Relaxed point defects in GaMg2Ge2P5 (C2221)

Each is one defect in a periodic cell, named by the atoms that it adds and removes. Nearby atoms may have rearranged, and its site needn't be the most stable one. Unless it was free, the lattice is the bulk crystal's, which may come from another functional.

One P vacancy (Ga8Ge16Mg16P39, charge +3), relaxed in r2SCAN:
79
Lattice="0 0 11.4208 0 11.2826 5.7104 -13.4548 2.8207 0" pbc="T T T"
P -7.98 4.147 1.373
P -5.455 1.31 1.468
Mg -9.347 5.648 2.839
Ga -6.673 2.827 2.869
Ge -4.135 5.697 2.892
Mg -11.983 2.633 3.033
Ge -1.752 3.02 3.224
P -2.686 7.023 4.141
P -2.755 1.292 4.202
P -13.403 6.788 4.173
P -5.431 4.337 4.259
P -8.031 7.166 4.335
P -10.733 4.248 4.412
P -10.764 9.82 4.415
Mg -1.478 11.086 5.517
Ge -9.363 2.826 5.693
Ge -12.07 5.62 5.734
Mg -1.262 5.644 5.662
Ga -6.768 5.665 5.715
Ge -9.392 8.461 5.712
Mg -4.017 8.471 5.733
Ge -12.071 11.252 5.701
Ga -6.786 11.261 5.71
Mg -4.08 2.858 5.786
P -10.781 12.763 6.942
P -10.805 7.1 6.995
P -8.015 4.131 7.08
P -13.451 4.405 7.136
P -8.045 9.77 7.093
P -13.449 10.046 7.139
P -5.433 1.3 7.192
P -5.405 6.961 7.178
P -2.647 4.286 7.273
P -2.666 9.943 7.334
Mg -12.147 2.783 8.499
Ge -1.374 2.806 8.532
Mg -9.376 5.677 8.496
Ga -6.679 8.458 8.547
Mg -9.426 11.291 8.542
Ge -4.154 11.266 8.55
Ga -6.674 2.827 8.567
Ge -4.057 5.646 8.556
Ge -1.376 8.432 8.572
Mg -12.177 8.466 8.61
P -2.713 1.433 9.851
P -5.415 4.342 9.933
P -2.688 7.003 9.856
P -8.022 7.156 10.018
P -0.04 9.665 10.018
P -5.444 9.956 9.954
P -8.035 12.797 10.015
P -0.044 3.978 10.092
P -10.703 4.113 10.08
P -10.756 9.842 10.131
Ge -11.703 5.845 11.058
Ge -9.294 2.812 11.438
Mg -4.097 2.824 11.432
Ga -6.751 5.664 11.397
Ge -9.314 8.514 11.39
Mg -4.035 8.466 11.42
Ge -12.065 11.275 11.42
Ga -6.78 11.295 11.406
Mg -1.32 5.664 11.484
Mg -1.303 11.242 11.487
P -10.694 7.089 12.669
P -10.744 12.726 12.666
P 0.001 7.247 12.844
P -8.011 9.799 12.816
P -5.442 6.98 12.889
P -2.757 4.267 13.034
P -2.715 9.901 13.021
Mg -12.136 8.487 14.209
Ga -6.677 8.482 14.294
Ge -1.382 8.457 14.268
Mg -9.427 11.291 14.273
Ge -4.086 11.281 14.291
P -5.412 9.972 15.685
P -13.409 12.485 15.669
P -8.013 12.781 15.736

One P vacancy (Ga8Ge16Mg16P39, charge -3), relaxed in r2SCAN:
79
Lattice="0 0 11.4208 0 11.2826 5.7104 -13.4548 2.8207 0" pbc="T T T"
Mg -1.071 0.308 0.281
P -8.03 4.143 1.36
P -5.425 1.308 1.482
Mg -12.339 3.1 2.513
Ge -1.356 2.49 2.683
Ga -6.688 2.839 2.847
Ge -4.058 5.639 2.839
Mg -9.45 5.702 2.802
P -2.682 6.997 4.145
P -2.797 1.373 4.222
P -0.044 3.921 4.17
P -5.434 4.351 4.234
P -10.831 4.21 4.337
P -8.057 7.179 4.325
P -10.831 9.847 4.391
Ge -9.436 2.84 5.655
Mg -4.04 2.879 5.742
Ge -12.116 5.638 5.672
Mg -1.248 5.575 5.651
Ga -6.766 5.677 5.693
Ge -9.439 8.493 5.698
Mg -3.951 8.489 5.721
Ge -12.106 11.331 5.73
Ga -6.75 11.276 5.708
P -10.8 7.091 6.982
P -10.758 12.791 7.01
P -0.008 1.562 7.131
P -8.045 4.158 7.052
P -8.045 9.788 7.083
P -5.375 1.349 7.214
P -5.402 6.984 7.178
P -13.441 10.014 7.16
P -2.651 4.276 7.313
P -2.655 9.988 7.27
Ga -6.693 2.835 8.543
Mg -12.166 2.799 8.611
Ge -1.34 2.797 8.619
Mg -9.409 5.678 8.553
Ge -4.043 5.666 8.567
Ga -6.692 8.471 8.569
Ge -1.356 8.489 8.551
Mg -9.429 11.32 8.552
Ge -4.074 11.277 8.607
Mg -12.201 8.357 8.692
P -2.627 1.361 9.936
P -5.434 4.351 9.935
P -2.65 7.021 9.875
P -13.394 12.612 9.876
P -8.047 7.196 10.04
P -5.436 9.962 9.959
P -8.025 12.803 10.039
P -10.659 4.156 10.054
P -10.735 9.851 10.103
P -13.399 6.636 10.159
Ge -12.091 11.301 11.332
Ge -9.358 2.803 11.369
Mg -4.036 2.852 11.429
Mg -1.28 5.537 11.439
Ga -6.784 5.678 11.411
Mg -4.021 8.462 11.446
Ga -6.722 11.337 11.438
Mg -1.328 11.261 11.397
Ge -9.393 8.5 11.482
Ge -12.133 5.148 11.635
P -10.78 7.038 12.597
P -10.794 12.731 12.668
P -7.98 9.846 12.798
P -13.438 10.058 12.782
P -5.442 6.975 12.908
P -2.696 4.227 13.036
P -2.67 9.889 13.033
Mg -12.138 8.372 14.196
Ga -6.686 8.499 14.284
Ge -1.312 8.455 14.32
Mg -9.446 11.286 14.254
Ge -4.015 11.287 14.334
P -5.392 9.957 15.686
P -8.003 12.761 15.727
P -0.108 9.798 15.83

One P vacancy (Ga8Ge16Mg16P39, charge +1), loosely relaxed in r2SCAN:
79
Lattice="0 0 11.4208 0 11.2826 5.7104 -13.4548 2.8207 0" pbc="T T T"
P -8.015 4.128 1.381
P -5.424 1.301 1.466
Ge -1.366 2.706 2.84
Mg -12.254 2.963 2.806
Ga -6.67 2.812 2.851
Ge -4.041 5.613 2.877
Mg -9.383 5.66 2.85
P -2.67 7.008 4.141
P -2.724 1.34 4.154
P -5.418 4.316 4.249
P -13.44 6.802 4.213
P -8.025 7.166 4.337
P -10.77 4.223 4.39
P -10.767 9.86 4.423
Ge -9.389 2.822 5.671
Mg -4.039 2.831 5.736
Ge -12.078 5.635 5.705
Mg -1.276 5.607 5.677
Ga -6.76 5.665 5.715
Ge -9.399 8.476 5.71
Mg -3.979 8.493 5.716
Ge -12.09 11.286 5.717
Ga -6.779 11.272 5.72
Mg -1.197 11.421 5.751
P -10.786 7.093 6.984
P -10.835 12.809 6.992
P 0 1.585 7.131
P -8.04 4.136 7.076
P -8.067 9.793 7.105
P -13.449 10.034 7.138
P -5.421 1.289 7.191
P -5.404 6.983 7.175
P -2.677 4.27 7.278
P -2.613 9.983 7.271
Mg -12.13 2.804 8.538
Mg -9.424 5.669 8.54
Ga -6.683 2.829 8.557
Ge -1.372 2.82 8.558
Ge -4.055 5.66 8.556
Mg -12.161 8.439 8.602
Ga -6.698 8.472 8.557
Ge -1.356 8.467 8.553
Mg -9.476 11.323 8.564
Ge -4.084 11.269 8.563
P -2.678 7.037 9.841
P -2.674 1.404 9.874
P -5.42 4.344 9.927
P -5.43 9.952 9.947
P -0.011 3.99 10.049
P -8.034 7.139 10.034
P -13.448 12.551 9.957
P -8.026 12.784 10.025
P -10.735 4.175 10.118
P -10.773 9.836 10.143
Ge -9.365 2.819 11.414
Mg -4.061 2.838 11.418
Ge -12.087 5.54 11.434
Ga -6.765 5.634 11.415
Mg -1.305 5.651 11.439
Ge -9.399 8.439 11.41
Mg -4.04 8.452 11.427
Ge -12.074 11.312 11.405
Ga -6.779 11.264 11.414
Mg -1.328 11.257 11.448
P -10.796 7.033 12.706
P -10.738 12.727 12.68
P 0 7.277 12.847
P -8.027 9.736 12.808
P -5.397 6.917 12.894
P -2.651 4.204 12.996
P -2.718 9.898 13.018
Ga -6.653 8.442 14.282
Mg -12.149 8.473 14.257
Ge -1.376 8.488 14.294
Mg -9.403 11.278 14.262
Ge -4.066 11.276 14.313
P -0.001 9.728 15.731
P -5.419 9.96 15.68
P -8.021 12.782 15.743

One P vacancy (Ga8Ge16Mg16P39, charge -1), loosely relaxed in r2SCAN:
79
Lattice="0 0 11.4208 0 11.2826 5.7104 -13.4548 2.8207 0" pbc="T T T"
Mg -1.126 0.318 0.191
P -8.026 4.118 1.368
P -5.408 1.297 1.475
Mg -12.329 3.124 2.676
Ge -1.365 2.445 2.762
Ga -6.659 2.825 2.844
Ge -4.009 5.608 2.844
Mg -9.403 5.679 2.822
P -2.661 7.02 4.147
P -0.051 3.907 4.174
P -5.412 4.35 4.235
P -2.838 1.375 4.257
P -8.033 7.178 4.327
P -10.782 4.226 4.368
P -10.813 9.848 4.401
Mg -1.259 5.567 5.648
Ge -9.388 2.833 5.651
Ge -12.105 5.644 5.676
Ga -6.743 5.677 5.688
Ge -9.417 8.488 5.696
Mg -3.945 8.508 5.732
Ge -12.109 11.305 5.717
Ga -6.764 11.271 5.723
Mg -4.106 2.853 5.784
P -8.005 4.139 7.038
P -10.787 7.092 6.966
P -10.854 12.828 6.997
P -13.453 4.4 7.135
P 0 7.204 7.137
P -8.074 9.8 7.099
P -5.433 1.288 7.235
P -5.394 6.996 7.176
P -2.677 4.275 7.292
P -2.601 10.017 7.284
Mg -9.373 5.669 8.491
Mg -12.111 2.818 8.563
Ga -6.695 2.822 8.568
Ge -1.345 2.837 8.584
Ge -4.044 5.669 8.569
Mg -12.177 8.4 8.622
Ga -6.708 8.473 8.563
Ge -1.346 8.483 8.558
Mg -9.484 11.342 8.552
Ge -4.077 11.273 8.618
P -2.653 1.411 9.899
P -5.426 4.347 9.934
P -2.649 7.029 9.867
P -13.424 12.603 9.92
P -10.625 4.185 10.023
P -8.039 7.152 10.025
P -5.443 9.943 9.953
P -8.014 12.787 10.019
P -13.398 6.743 10.083
P -10.772 9.847 10.125
Ge -9.379 2.807 11.375
Mg -4.037 2.864 11.441
Ga -6.776 5.644 11.415
Ge -9.431 8.419 11.422
Mg -4.035 8.452 11.432
Ge -12.075 11.333 11.381
Ga -6.779 11.264 11.432
Mg -1.349 11.282 11.425
Ge -12.093 5.272 11.509
Mg -1.263 5.582 11.452
P -10.827 7 12.653
P -10.736 12.738 12.672
P -8.044 9.742 12.802
P -13.449 10.12 12.848
P -5.405 6.93 12.896
P -2.621 4.185 13.041
P -2.711 9.906 13.022
Mg -12.187 8.397 14.237
Ga -6.66 8.459 14.274
Ge -1.364 8.512 14.315
Mg -9.423 11.272 14.261
Ge -4.046 11.284 14.338
P -5.406 9.953 15.69
P -8.018 12.76 15.748
P -0.037 9.79 15.783

One P vacancy (Ga8Ge16Mg16P39, charge +2, atomic moments summing to 0.4 μB), relaxed in r2SCAN:
79
Lattice="0 0 11.4208 0 11.2826 5.7104 -13.4548 2.8207 0" pbc="T T T"
P -8.003 4.135 1.371
P -5.434 1.304 1.466
Mg -9.366 5.657 2.843
Mg -12.117 2.795 2.919
Ga -6.675 2.817 2.852
Ge -4.093 5.656 2.889
Ge -1.565 2.872 3.037
P -2.679 7.013 4.143
P -2.755 1.318 4.197
P -5.432 4.325 4.249
P -13.413 6.817 4.208
P -8.028 7.168 4.336
P -10.747 4.239 4.407
P -10.764 9.841 4.418
Mg -1.331 11.251 5.632
Ge -9.377 2.818 5.681
Ge -12.075 5.627 5.724
Mg -1.281 5.628 5.681
Ga -6.765 5.667 5.714
Ge -9.391 8.475 5.71
Mg -3.991 8.486 5.725
Ge -12.079 11.266 5.708
Ga -6.78 11.264 5.716
Mg -4.068 2.855 5.763
P -10.788 7.098 6.984
P -10.807 12.783 6.965
P -8.031 4.134 7.075
P -13.452 4.401 7.136
P -8.055 9.785 7.105
P -13.45 10.04 7.139
P -5.423 1.291 7.192
P -5.405 6.977 7.174
P -2.669 4.276 7.281
P -2.637 9.964 7.307
Mg -12.133 2.789 8.521
Ge -1.37 2.815 8.546
Mg -9.394 5.682 8.517
Ga -6.681 2.826 8.556
Ge -4.062 5.656 8.557
Ge -1.367 8.448 8.565
Mg -12.162 8.451 8.598
Ga -6.686 8.468 8.555
Mg -9.455 11.311 8.556
Ge -4.116 11.269 8.561
P -2.685 7.019 9.849
P -2.696 1.421 9.858
P -5.421 4.339 9.926
P -8.025 7.15 10.027
P -0.016 9.693 9.99
P -5.436 9.956 9.953
P -8.028 12.788 10.019
P -0.029 3.996 10.061
P -10.698 4.147 10.078
P -10.765 9.835 10.132
Ge -11.912 5.664 11.272
Ge -9.335 2.812 11.417
Mg -4.077 2.834 11.422
Ga -6.759 5.647 11.405
Ge -9.361 8.473 11.396
Mg -4.04 8.457 11.424
Ge -12.065 11.291 11.411
Ga -6.78 11.277 11.413
Mg -1.312 5.657 11.46
Mg -1.316 11.247 11.469
P -10.743 7.062 12.686
P -10.74 12.723 12.674
P 0.001 7.264 12.843
P -8.023 9.765 12.81
P -5.422 6.947 12.892
P -2.71 4.244 13.014
P -2.717 9.897 13.017
Mg -12.136 8.482 14.227
Ga -6.665 8.466 14.287
Ge -1.384 8.468 14.278
Mg -9.411 11.285 14.269
Ge -4.072 11.275 14.303
P -5.412 9.965 15.684
P -13.432 12.506 15.694
P -8.011 12.78 15.74

One P vacancy (Ga8Ge16Mg16P39, charge -2, atomic moments summing to 0.4 μB), relaxed in r2SCAN:
79
Lattice="0 0 11.4208 0 11.2826 5.7104 -13.4548 2.8207 0" pbc="T T T"
Mg -1.083 0.287 0.27
P -8.028 4.129 1.366
P -5.414 1.302 1.477
Mg -12.354 3.091 2.573
Ge -1.36 2.464 2.708
Ga -6.669 2.832 2.846
Ge -4.033 5.636 2.836
Mg -9.426 5.684 2.818
P -2.671 7.015 4.148
P -2.816 1.375 4.235
P -0.05 3.907 4.17
P -5.418 4.356 4.23
P -10.821 4.205 4.339
P -8.044 7.176 4.326
P -10.817 9.85 4.403
Ge -9.415 2.84 5.647
Mg -1.257 5.565 5.647
Ge -12.111 5.637 5.668
Ga -6.756 5.671 5.689
Ge -9.424 8.487 5.699
Mg -3.96 8.495 5.727
Ge -12.106 11.318 5.724
Ga -6.758 11.277 5.717
Mg -4.076 2.862 5.758
P -8.026 4.145 7.043
P -10.792 7.086 6.971
P -10.79 12.797 7.002
P -0.001 1.57 7.131
P 0.001 7.2 7.141
P -8.055 9.789 7.093
P -5.398 1.315 7.233
P -5.4 6.981 7.175
P -2.668 4.27 7.301
P -2.647 9.988 7.283
Mg -9.39 5.668 8.52
Mg -12.133 2.81 8.586
Ga -6.693 2.829 8.556
Ge -1.34 2.817 8.598
Ge -4.044 5.663 8.569
Mg -12.187 8.388 8.639
Ga -6.696 8.468 8.566
Ge -1.349 8.49 8.556
Mg -9.452 11.324 8.556
Ge -4.079 11.273 8.616
P -2.623 1.383 9.93
P -5.427 4.345 9.938
P -2.651 7.028 9.866
P -13.404 12.606 9.903
P -10.648 4.182 10.046
P -8.042 7.171 10.031
P -5.445 9.952 9.96
P -8.018 12.795 10.029
P -13.4 6.713 10.1
P -10.759 9.848 10.12
Ge -9.369 2.806 11.37
Mg -4.028 2.858 11.44
Mg -1.278 5.563 11.444
Ga -6.779 5.658 11.415
Ge -9.403 8.463 11.446
Mg -4.03 8.457 11.436
Ge -12.091 11.316 11.366
Ga -6.752 11.303 11.44
Mg -1.338 11.274 11.407
Ge -12.104 5.261 11.579
P -10.787 7.038 12.638
P -10.764 12.736 12.666
P -8.017 9.8 12.801
P -13.446 10.083 12.829
P -5.43 6.959 12.901
P -2.664 4.215 13.042
P -2.694 9.901 13.025
Mg -12.165 8.385 14.231
Ga -6.678 8.482 14.278
Ge -1.343 8.487 14.314
Mg -9.438 11.284 14.259
Ge -4.023 11.289 14.345
P -5.402 9.959 15.686
P -8.011 12.763 15.736
P -0.067 9.784 15.799

One Mg vacancy (Ga8Ge16Mg15P40, charge -2), relaxed in r2SCAN:
79
Lattice="0 0 11.4208 0 11.2826 5.7104 -13.4548 2.8207 0" pbc="T T T"
P -8.031 4.138 1.377
P -13.45 4.419 1.437
P -5.384 1.339 1.455
Ga -6.669 2.825 2.849
Ge -1.416 2.862 2.81
Mg -9.433 5.65 2.845
Ge -4.003 5.591 2.825
Mg -12.147 2.822 2.854
P -2.693 1.382 4.132
P -2.702 7.036 4.131
P -5.42 4.336 4.231
P -0.004 4.048 4.268
P -8.039 7.153 4.325
P -10.751 4.202 4.437
P -10.793 9.821 4.396
Ge -9.381 2.807 5.717
Mg -4.044 2.814 5.703
Ga -6.767 5.642 5.707
Mg -1.319 5.64 5.708
Ge -12.088 5.653 5.714
Ge -9.407 8.467 5.708
Mg -4.039 8.462 5.709
Ge -12.096 11.27 5.698
Ga -6.751 11.304 5.703
Mg -1.308 11.29 5.71
P -10.788 7.106 7.021
P -10.761 12.719 6.978
P -8.025 4.134 7.098
P -13.453 4.415 7.144
P 0 7.23 7.148
P -8.028 9.788 7.084
P -5.423 1.304 7.186
P -5.418 6.945 7.183
P -2.706 4.242 7.275
P -2.69 9.892 7.284
Mg -12.136 2.818 8.563
Ga -6.657 2.838 8.576
Ge -1.327 2.875 8.603
Mg -9.424 5.645 8.566
Ge -4 5.686 8.588
Ge -1.411 8.414 8.608
Ga -6.669 8.463 8.556
Mg -9.438 11.272 8.571
Ge -4.055 11.279 8.559
Mg -12.252 8.427 8.661
P -2.687 1.394 9.834
P -5.385 4.343 9.947
P -2.514 6.857 9.932
P -8.027 7.157 10.034
P -5.382 9.941 9.958
P -13.449 12.508 9.978
P -8.022 12.78 10.028
P -10.775 4.216 10.14
P -10.784 9.847 10.146
P -0.205 4.177 10.157
Ge -9.394 2.83 11.407
Ga -6.746 5.648 11.415
Ge -12.161 5.688 11.365
Mg -3.921 8.365 11.381
Ge -9.409 8.457 11.415
Ga -6.752 11.259 11.417
Mg -1.305 11.275 11.42
Mg -3.918 2.911 11.456
Ge -12.156 11.24 11.47
P -10.784 7.075 12.691
P -0.192 7.11 12.677
P -10.765 12.708 12.696
P -8.032 9.764 12.797
P -2.517 4.419 12.905
P -5.39 6.942 12.894
P -2.687 9.884 12.997
Ge -1.324 8.405 14.228
Mg -12.253 8.492 14.179
Ga -6.666 8.449 14.26
Mg -9.421 11.277 14.274
Ge -4.045 11.279 14.269
P -5.422 9.975 15.649
P -0.005 9.691 15.691
P -8.027 12.798 15.738

One Mg vacancy (Ga8Ge16Mg15P40, charge -1, atomic moments summing to 0.5 μB), relaxed in r2SCAN:
79
Lattice="0 0 11.4208 0 11.2826 5.7104 -13.4548 2.8207 0" pbc="T T T"
P -8.034 4.141 1.376
P -13.435 4.399 1.435
P -5.381 1.349 1.455
Ga -6.671 2.83 2.84
Ge -1.348 2.835 2.841
Mg -9.431 5.646 2.85
Ge -4 5.645 2.824
Mg -12.14 2.807 2.867
P -2.691 1.396 4.123
P -2.697 7.048 4.145
P -5.403 4.339 4.208
P -13.437 6.878 4.287
P -8.039 7.156 4.323
P -10.754 4.199 4.441
P -10.774 9.829 4.411
Ge -9.393 2.787 5.706
Mg -4.045 2.82 5.702
Ge -12.073 5.65 5.728
Ga -6.761 5.648 5.694
Mg -1.318 5.64 5.717
Ge -9.396 8.47 5.719
Mg -4.059 8.466 5.716
Ge -12.089 11.27 5.704
Ga -6.757 11.313 5.699
Mg -1.306 11.279 5.707
P -10.786 7.109 7.031
P -10.761 12.723 6.977
P -8.025 4.118 7.076
P -0.006 7.236 7.147
P -8.021 9.795 7.09
P -5.426 1.307 7.178
P -13.446 4.423 7.157
P -5.419 6.94 7.19
P -2.707 4.241 7.277
P -2.694 9.893 7.276
Mg -12.128 2.816 8.559
Ga -6.663 2.836 8.566
Ge -1.344 2.865 8.6
Mg -9.404 5.646 8.558
Ge -4 5.679 8.587
Ge -1.421 8.419 8.597
Ga -6.664 8.469 8.558
Mg -9.44 11.276 8.567
Ge -4.05 11.284 8.55
Mg -12.262 8.436 8.657
P -2.684 1.374 9.825
P -5.399 4.351 9.936
P -2.519 6.868 9.931
P -8.022 7.162 10.033
P -0.016 9.68 9.98
P -5.379 9.955 9.952
P -8.02 12.778 10.022
P -10.772 4.225 10.129
P -10.789 9.835 10.141
P -0.223 4.167 10.172
Ge -9.4 2.838 11.407
Mg -3.95 2.885 11.392
Ga -6.753 5.649 11.414
Ge -12.152 5.681 11.377
Mg -3.93 8.383 11.373
Ge -9.404 8.456 11.415
Ge -12.179 11.214 11.439
Ga -6.754 11.26 11.414
Mg -1.302 11.291 11.426
P -10.776 7.072 12.688
P -10.791 12.679 12.689
P -0.188 7.102 12.756
P -8.032 9.766 12.794
P -2.544 4.349 12.925
P -5.394 6.956 12.882
P -2.694 9.894 12.99
Mg -12.203 8.478 14.212
Ge -1.348 8.438 14.25
Ga -6.671 8.458 14.26
Mg -9.419 11.279 14.271
Ge -4.061 11.277 14.263
P -5.428 9.979 15.65
P -13.446 12.512 15.691
P -8.033 12.807 15.735

One Ga vacancy (Ga7Ge16Mg16P40, charge -3), relaxed in r2SCAN:
79
Lattice="0 0 11.4208 0 11.2826 5.7104 -13.4548 2.8207 0" pbc="T T T"
P -7.904 4.129 1.313
P -13.442 4.416 1.421
P -5.428 1.332 1.484
Ge -1.385 2.839 2.829
Mg -9.286 5.6 2.759
Mg -12.128 2.821 2.854
Ga -6.754 2.839 2.858
Ge -4.124 5.718 2.852
P -2.695 1.39 4.119
P -2.66 7.02 4.165
P -5.422 4.329 4.252
P -13.428 6.863 4.263
P -8.027 7.163 4.32
P -10.718 4.218 4.397
P -10.774 9.827 4.43
Ge -9.368 2.821 5.704
Mg -4.047 2.819 5.711
Ge -12.054 5.625 5.705
Ga -6.776 5.638 5.711
Mg -1.276 5.627 5.702
Ge -9.378 8.451 5.716
Mg -4.045 8.456 5.71
Ge -12.104 11.263 5.721
Ga -6.772 11.328 5.69
Mg -1.33 11.301 5.711
P -10.731 7.048 7.019
P -10.784 12.701 6.978
P -8.024 4.116 7.101
P -13.444 4.391 7.145
P -8.026 9.81 7.057
P -5.421 1.29 7.17
P -2.656 4.251 7.249
P -5.421 6.948 7.17
P -0.01 7.21 7.166
P -2.696 9.898 7.291
Mg -12.103 2.838 8.6
Ge -1.374 2.817 8.564
Ga -6.596 2.863 8.597
Ge -4.121 5.549 8.563
Ga -6.752 8.444 8.559
Ge -1.404 8.441 8.59
Mg -12.112 8.453 8.58
Mg -9.418 11.285 8.563
Ge -4.086 11.282 8.561
Mg -9.285 5.681 8.66
P -2.759 7.005 9.837
P -2.725 1.408 9.862
P -5.426 9.954 9.931
P -5.575 4.466 9.958
P -13.453 6.875 9.999
P -0.03 9.717 9.993
P -7.901 7.153 10.101
P -8.019 12.751 10.07
P -10.702 4.194 10.17
P -10.769 9.868 10.154
Ge -9.307 8.46 11.334
Mg -4.181 2.934 11.359
Ge -12.039 5.647 11.417
Mg -1.36 5.638 11.415
Ga -6.771 11.235 11.442
Ge -12.1 11.299 11.412
Mg -1.35 11.281 11.434
Ge -9.317 2.822 11.507
Mg -4.196 8.343 11.481
P -10.699 7.094 12.67
P -10.768 12.733 12.7
P -0.008 7.225 12.843
P -8.032 9.754 12.836
P -5.583 6.812 12.888
P -2.748 4.276 13.003
P -2.738 9.868 12.972
Mg -12.111 8.44 14.24
Ga -6.594 8.417 14.252
Ge -1.389 8.46 14.274
Mg -9.406 11.281 14.28
Ge -4.071 11.279 14.274
P -0.008 9.699 15.701
P -5.418 9.992 15.676
P -8.034 12.811 15.722

One Ga vacancy (Ga7Ge16Mg16P40, charge -2, atomic moments summing to 0.5 μB), relaxed in r2SCAN:
79
Lattice="0 0 11.4208 0 11.2826 5.7104 -13.4548 2.8207 0" pbc="T T T"
P -7.934 4.128 1.433
P -13.443 4.417 1.418
P -5.409 1.318 1.474
Ge -1.382 2.833 2.833
Mg -9.347 5.662 2.804
Mg -12.137 2.822 2.85
Ga -6.686 2.792 2.891
Ge -4.12 5.673 2.867
P -2.691 1.386 4.122
P -2.679 7.02 4.154
P -5.417 4.313 4.274
P -13.438 6.868 4.268
P -8.031 7.167 4.34
P -10.732 4.213 4.398
P -10.771 9.838 4.429
Ge -9.372 2.827 5.701
Mg -4.021 2.815 5.724
Ge -12.063 5.629 5.706
Ga -6.78 5.633 5.721
Mg -1.282 5.64 5.707
Ge -9.388 8.461 5.723
Mg -4.049 8.454 5.715
Ge -12.084 11.296 5.707
Ga -6.774 11.32 5.692
Mg -1.33 11.3 5.71
P -10.736 7.052 7.016
P -10.746 12.742 6.977
P -8.026 4.114 7.1
P -13.451 4.386 7.139
P -8.03 9.81 7.06
P -5.418 1.283 7.154
P -5.428 6.948 7.172
P -13.449 10.059 7.154
P -2.663 4.266 7.27
P -2.695 9.895 7.287
Mg -12.1 2.841 8.59
Ga -6.589 2.849 8.561
Ge -1.371 2.82 8.562
Ge -4.138 5.561 8.573
Mg -9.283 5.694 8.647
Ga -6.756 8.447 8.552
Ge -1.402 8.443 8.587
Mg -12.119 8.458 8.574
Mg -9.419 11.287 8.559
Ge -4.073 11.277 8.564
P -2.717 1.39 9.84
P -2.754 6.993 9.837
P -5.437 9.958 9.917
P 0.001 4.056 9.998
P -5.566 4.411 9.955
P -0.024 9.708 9.992
P -7.895 7.156 10.108
P -10.764 9.866 10.146
P -8.026 12.753 10.067
P -10.7 4.215 10.156
Ge -9.308 8.467 11.339
Mg -4.147 2.903 11.352
Mg -1.353 5.635 11.42
Ge -12.045 5.653 11.419
Mg -4.208 8.337 11.428
Ga -6.769 11.232 11.434
Ge -12.092 11.293 11.412
Mg -1.356 11.264 11.434
Ge -9.291 2.853 11.455
P -10.715 7.111 12.665
P -10.762 12.733 12.696
P -0.005 7.225 12.841
P -8.03 9.76 12.836
P -5.583 6.81 12.909
P -2.746 4.264 12.999
P -2.764 9.837 12.962
Mg -12.12 8.45 14.249
Ga -6.629 8.427 14.276
Ge -1.389 8.454 14.267
Mg -9.407 11.289 14.281
Ge -4.078 11.27 14.262
P -0.011 9.71 15.691
P -5.421 9.987 15.674
P -8.01 12.817 15.713

One Ge vacancy (Ga8Ge15Mg16P40, charge -4), relaxed in r2SCAN:
79
Lattice="0 0 11.4208 0 11.2826 5.7104 -13.4548 2.8207 0" pbc="T T T"
P -8.08 4.11 1.35
P -13.337 4.622 1.404
P -5.407 1.3 1.473
Mg -9.533 5.717 2.717
Ga -6.704 2.848 2.814
Mg -12.218 2.909 2.764
Ge -4.041 5.618 2.823
Ge -1.316 2.68 2.867
P -2.685 7.022 4.12
P -2.778 1.371 4.204
P -5.45 4.353 4.214
P -0.02 4.055 4.292
P -8.057 7.127 4.303
P -10.752 4.211 4.401
P -10.788 9.827 4.426
Ge -9.4 2.837 5.712
Mg -4.112 2.835 5.7
Ge -12.093 5.642 5.703
Ga -6.797 5.645 5.712
Mg -1.308 5.641 5.714
Ge -9.405 8.442 5.706
Mg -4.002 8.456 5.722
Ge -12.076 11.298 5.723
Ga -6.744 11.258 5.703
Mg -1.167 11.45 5.791
P -10.753 7.065 7.017
P -10.741 12.732 6.988
P -0.016 1.583 7.117
P -8.05 4.15 7.122
P -8.033 9.764 7.089
P -5.413 1.315 7.203
P -2.767 4.271 7.21
P -5.429 6.962 7.19
P -13.429 10.028 7.155
P -2.651 9.917 7.26
Ge -1.315 2.951 8.549
Ga -6.693 2.807 8.585
Mg -12.064 2.92 8.637
Ge -4.055 5.639 8.553
Ga -6.72 8.432 8.592
Ge -1.351 8.456 8.568
Mg -9.433 11.286 8.564
Ge -4.046 11.266 8.571
Mg -9.537 5.556 8.703
Mg -12.212 8.363 8.665
P -2.641 1.402 9.812
P -2.668 7.001 9.867
P -5.427 9.963 9.939
P -5.415 4.334 9.959
P -13.342 6.654 10.022
P -13.434 12.529 9.981
P -8.023 12.809 10.031
P -8.077 7.159 10.061
P -10.736 9.835 10.139
P -10.878 4.259 10.308
Ge -9.451 2.838 11.283
Mg -1.182 5.471 11.338
Mg -3.981 2.814 11.418
Ga -6.817 5.632 11.419
Mg -4.035 8.441 11.421
Ge -12.074 11.261 11.41
Ga -6.751 11.305 11.424
Mg -1.319 11.28 11.415
Ge -9.442 8.442 11.548
P -10.861 7.027 12.531
P -10.784 12.735 12.705
P -7.991 9.824 12.797
P -13.449 10.006 12.837
P -5.435 6.941 12.894
P -2.648 4.227 13.022
P -2.692 9.886 13
Mg -12.059 8.355 14.202
Ga -6.695 8.471 14.273
Ge -1.33 8.457 14.272
Mg -9.425 11.277 14.274
Ge -4.034 11.296 14.299
P -5.389 9.943 15.66
P -13.453 12.548 15.713
P -7.999 12.733 15.752
